Relaxed crystal structures

YBO2Se (Cmc21), relaxed in HSE06:
{"group": "Cmc2_1", "cell": {"a": 5.632, "b": 16.589, "c": 4.171}, "sites": [["Y", "4a", 0, 0.1797, 0], ["B", "4a", 0, 0.0401, 0.413], ["O", "4a", 0, 0.0312, 0.0822], ["O", "4a", 0, 0.1152, 0.5158], ["Se", "4a", 0, 0.3079, 0.5075]]}

LiYOSe (P4/nmm), relaxed in HSE06:
{"group": "P4/nmm", "origin": 2, "cell": {"a": 3.897, "c": 8.867}, "sites": [["Li", "2a", 0.75, 0.25, 0], ["Y", "2c", 0.25, 0.25, 0.3775], ["O", "2b", 0.75, 0.25, 0.5], ["Se", "2c", 0.25, 0.25, 0.8204]]}

Al2(SeO4)3 (R-3), relaxed in HSE06:
{"group": "R-3", "cell": {"a": 8.354, "c": 22.329}, "sites": [["Al", "6c", 0, 0, 0.1485], ["Al", "6c", 0, 0, 0.3572], ["Se", "18f", 0.2847, -0.0022, 0.2491], ["O", "18f", 0.1271, -0.0868, 0.1967], ["O", "18f", 0.2128, 0.1295, 0.0997], ["O", "18f", 0.198, 0.017, 0.3119], ["O", "18f", -0.0277, -0.1885, 0.4104]]}

Ca2Ga2O2Se3 (P-3m1), relaxed in HSE06:
{"group": "P-3m1", "cell": {"a": 3.832, "c": 15.64}, "sites": [["Ca", "2d", "1/3", "2/3", 0.1172], ["Ga", "2d", "1/3", "2/3", 0.7007], ["O", "2d", "1/3", "2/3", 0.8141], ["Se", "1a", 0, 0, 0], ["Se", "2d", "1/3", "2/3", 0.3693]]}

Ca2Ga2O2Se3 (Pbcn), relaxed in HSE06:
{"group": "Pbcn", "cell": {"a": 11.403, "b": 6.845, "c": 11.341}, "sites": [["Ca", "8d", 0.181, 0.1882, 0.0527], ["Ga", "8d", 0.1684, 0.4982, 0.818], ["O", "8d", 0.1971, 0.476, 0.9733], ["Se", "4c", 0, 0.3147, 0.25], ["Se", "8d", 0.1592, 0.1664, 0.7378]]}
